Relaxed point defects in Sr2In2O5 (Ima2)

Each is one defect in a periodic cell, named by the atoms that it adds and removes. Nearby atoms may have rearranged, and its site needn't be the most stable one. Unless it was free, the lattice is the bulk crystal's, which may come from another functional.

F in place of one O atom (FIn20O49Sr20, charge +1), relaxed in HSE06:
90
Lattice="-7.9026 3.0246 8.7177 7.9026 3.0246 8.7177 -7.9026 9.0737 -2.9059" pbc="T T T"
O -2.204 3.496 -0.307
O -5.701 9.559 -0.287
In -7.896 9.06 -0.047
O -0.26 1.548 1.442
O -7.636 7.592 1.435
O -8.153 10.552 1.42
O -3.951 8.346 2.288
O -5.697 5.56 2.637
O -2.204 5.56 2.636
Sr 1.619 2.851 2.931
Sr -9.569 8.923 2.926
Sr -6.208 9.23 2.936
Sr -1.694 9.23 2.936
Sr -1.72 3.161 2.962
In -3.951 6.433 3.14
O 0.26 4.566 4.338
O -7.646 7.516 4.329
O -0.256 7.514 4.33
O -8.16 10.61 4.335
O -3.951 6.748 5.235
O -11.853 11.376 5.186
O 2.196 2.553 5.483
O -5.705 3.487 5.529
O -2.196 3.488 5.529
O -10.108 8.565 5.479
O -5.717 9.545 5.516
O -2.184 9.546 5.516
In -0.001 3.015 5.77
Sr -6.24 5.883 5.817
Sr -1.661 5.883 5.818
In -7.916 9.057 5.762
In 0.015 9.057 5.762
Sr -9.583 6.185 5.868
Sr 1.682 6.185 5.867
Sr -6.212 11.935 5.856
Sr -1.689 11.936 5.856
In -3.95 2.611 6.012
In 3.952 3.383 6.012
In -3.951 8.708 5.987
In -11.853 9.443 5.998
O -7.631 7.569 7.228
O -0.269 7.57 7.23
O -8.184 10.526 7.248
O 0.283 10.527 7.248
O -8.153 4.488 7.251
O 0.252 4.489 7.25
O 3.952 3.726 8.08
O -3.951 8.363 8.084
O -11.853 9.785 8.076
O 2.205 6.52 8.411
O -5.716 11.604 8.42
O -2.184 11.605 8.42
O -10.103 12.583 8.43
O -5.728 5.565 8.498
O -2.173 5.566 8.497
In -7.938 6.045 8.677
In 0.037 6.045 8.677
In -3.95 6.401 8.685
Sr -6.239 9.215 8.729
Sr -1.663 9.214 8.73
In -7.908 12.084 8.67
Sr -6.212 3.151 8.76
Sr -1.69 3.152 8.76
Sr -9.615 8.915 8.77
Sr 1.714 8.914 8.769
In 3.952 5.648 8.917
In -11.853 11.703 8.921
In -3.95 12.45 8.913
O -7.655 7.522 10.146
O -0.245 7.521 10.147
O -7.651 13.577 10.136
O 0.262 4.571 10.159
O -8.167 10.618 10.154
F -3.951 6.824 10.945
O 3.952 5.302 10.989
O -3.951 12.781 10.994
O -5.721 9.517 11.285
O -2.181 9.517 11.284
Sr -1.618 5.876 11.648
In -7.93 9.061 11.577
In 0.029 9.061 11.577
Sr -6.235 11.948 11.643
Sr 1.722 6.185 11.679
In -3.95 8.894 11.903
O -0.259 7.591 13.056
O -7.644 13.633 13.051
O -3.95 8.343 13.885
O -2.194 5.578 14.199
O -5.695 11.59 14.197
In 0.002 6.04 14.488

F in place of one O atom (FIn20O49Sr20, atomic moments summing to 0.6 μB), loosely relaxed in HSE06:
90
Lattice="-7.9026 3.0246 8.7177 7.9026 3.0246 8.7177 -7.9026 9.0737 -2.9059" pbc="T T T"
O -2.172 3.481 -0.273
O -5.713 9.541 -0.285
In -7.917 9.049 -0.068
O -0.249 1.539 1.424
O -7.684 7.584 1.423
O -8.149 10.547 1.405
O -3.95 8.359 2.252
O -5.705 5.563 2.563
O -2.196 5.564 2.563
Sr -1.714 3.168 2.901
Sr -9.585 8.9 2.922
Sr -6.211 9.235 2.911
Sr -1.69 9.235 2.911
Sr 1.62 2.838 2.988
In -3.951 6.429 3.063
O 0.253 4.567 4.338
O -7.618 7.515 4.321
O -0.283 7.514 4.323
O -8.227 10.608 4.314
O -3.951 6.785 5.125
O -11.853 11.352 5.155
O -5.725 9.566 5.447
O -2.176 9.566 5.446
O -5.687 3.497 5.461
O -2.214 3.498 5.46
O -10.098 8.558 5.482
O 2.165 2.568 5.578
In -7.902 9.071 5.742
In 0.001 9.071 5.742
In -0.042 3.018 5.764
Sr -6.174 5.898 5.837
Sr -1.727 5.898 5.839
Sr -6.21 11.95 5.802
Sr -1.691 11.95 5.804
Sr -9.545 6.19 5.891
Sr 1.643 6.19 5.891
In -3.95 8.726 5.928
In -3.95 2.612 5.985
In 3.952 3.428 5.969
In -11.853 9.422 5.978
O -8.121 4.486 7.246
O 0.219 4.488 7.244
O -7.646 7.597 7.231
O -0.255 7.599 7.233
O -8.188 10.537 7.222
O 0.287 10.539 7.22
O -3.951 8.4 7.98
O 3.952 3.73 8.072
O -11.853 9.773 8.057
O -5.693 5.564 8.367
O -2.208 5.565 8.368
O 2.172 6.505 8.446
O -5.709 11.6 8.397
O -2.192 11.601 8.398
O -10.091 12.566 8.432
In -7.864 6.04 8.669
In -0.037 6.041 8.669
Sr -9.582 8.907 8.734
Sr 1.681 8.907 8.732
Sr -6.188 9.198 8.741
Sr -1.714 9.198 8.741
In -7.887 12.074 8.65
Sr -6.192 3.169 8.751
Sr -1.71 3.17 8.752
In 3.952 5.655 8.88
In -3.951 6.487 8.9
In -11.853 11.697 8.891
In -3.951 12.461 8.885
O 0.25 4.562 10.14
O -8.12 10.61 10.143
O -7.654 13.573 10.121
O -7.624 7.51 10.151
O -0.277 7.508 10.153
O 3.952 5.312 10.967
O -3.95 12.778 10.971
O -5.697 9.493 11.334
O -2.204 9.493 11.333
Sr 1.715 6.192 11.618
In -7.918 9.057 11.576
In 0.017 9.057 11.576
Sr -6.218 11.924 11.639
Sr -1.619 5.862 11.707
F -3.951 6.623 11.939
In -3.951 8.804 12.007
O -7.576 13.63 13.03
O -0.251 7.593 13.057
O -3.951 8.47 14.061
O -5.706 11.582 14.2
O -2.163 5.593 14.295
In 0.043 6.043 14.481

F in place of one O atom (FIn20O49Sr20, charge -1), loosely relaxed in HSE06:
90
Lattice="-7.9026 3.0246 8.7177 7.9026 3.0246 8.7177 -7.9026 9.0737 -2.9059" pbc="T T T"
O -5.775 9.501 -0.284
In -7.978 9.062 -0.084
O -0.294 1.552 1.4
O -7.714 7.605 1.416
O -8.195 10.563 1.394
O -3.95 8.428 2.283
O -5.705 5.622 2.541
O -2.196 5.623 2.54
Sr -1.713 3.224 2.89
Sr -6.255 9.226 2.91
Sr 1.615 2.808 2.998
Sr -9.644 8.869 2.95
In -3.951 6.478 3.06
O 0.246 4.543 4.314
O -7.648 7.515 4.336
O -0.253 7.512 4.339
O -8.32 10.611 4.321
O -3.951 6.81 5.122
O -11.853 11.369 5.153
O -5.741 9.553 5.431
O -2.161 9.553 5.431
O -5.659 3.565 5.45
O -2.242 3.566 5.45
O -10.116 8.545 5.547
Sr -6.208 11.956 5.688
Sr -1.692 11.955 5.69
O 2.059 2.567 5.802
In -0.11 3.027 5.77
Sr 1.74 6.128 5.766
In -7.931 9.076 5.751
In 0.03 9.076 5.751
In 3.951 3.297 5.863
Sr -6.167 5.953 5.901
Sr -1.735 5.953 5.903
In -3.951 8.75 5.934
In -3.95 2.64 5.987
In -11.853 9.458 6.024
O -8.032 4.537 7.222
O 0.13 4.54 7.219
O -8.183 10.555 7.213
O 0.283 10.557 7.21
O -7.598 7.637 7.253
O -0.303 7.64 7.256
O 3.953 3.764 7.995
O -3.951 8.423 7.978
O -11.853 9.867 8.086
O -5.68 11.596 8.341
O -2.221 11.597 8.34
O -10.09 6.53 8.37
O 2.188 6.53 8.371
O -10.029 12.527 8.432
O -5.645 5.646 8.545
O -2.256 5.647 8.543
In -7.825 12.086 8.634
In -7.879 6.071 8.659
In -0.022 6.071 8.66
Sr -9.592 8.948 8.719
Sr 1.692 8.949 8.718
Sr -6.191 9.216 8.738
Sr -1.711 9.217 8.739
Sr -6.183 3.225 8.788
Sr -1.719 3.226 8.788
In 3.951 5.658 8.85
In -3.951 12.495 8.849
In -11.853 11.823 8.929
In -3.951 6.639 9.165
O 0.295 4.574 10.115
O -8.09 10.632 10.135
O -7.669 7.517 10.158
O -0.233 7.514 10.161
O 3.952 5.349 10.94
O -3.95 12.828 10.936
O -5.696 9.521 11.376
O -2.206 9.522 11.374
Sr 1.714 6.247 11.607
In -3.95 8.443 11.573
In -7.886 9.074 11.57
In -0.015 9.074 11.57
Sr -9.547 12.251 11.629
Sr -1.614 5.833 11.718
Sr -6.159 11.894 11.667
F -3.951 5.533 12.37
O 0.293 4.516 13.015
O -0.243 7.571 13.035
O -7.484 13.632 13.037
O -3.95 8.224 13.706
O -5.688 11.568 14.265
O -2.058 5.593 14.517
In 0.111 6.05 14.488
Sr -1.739 9.154 14.485
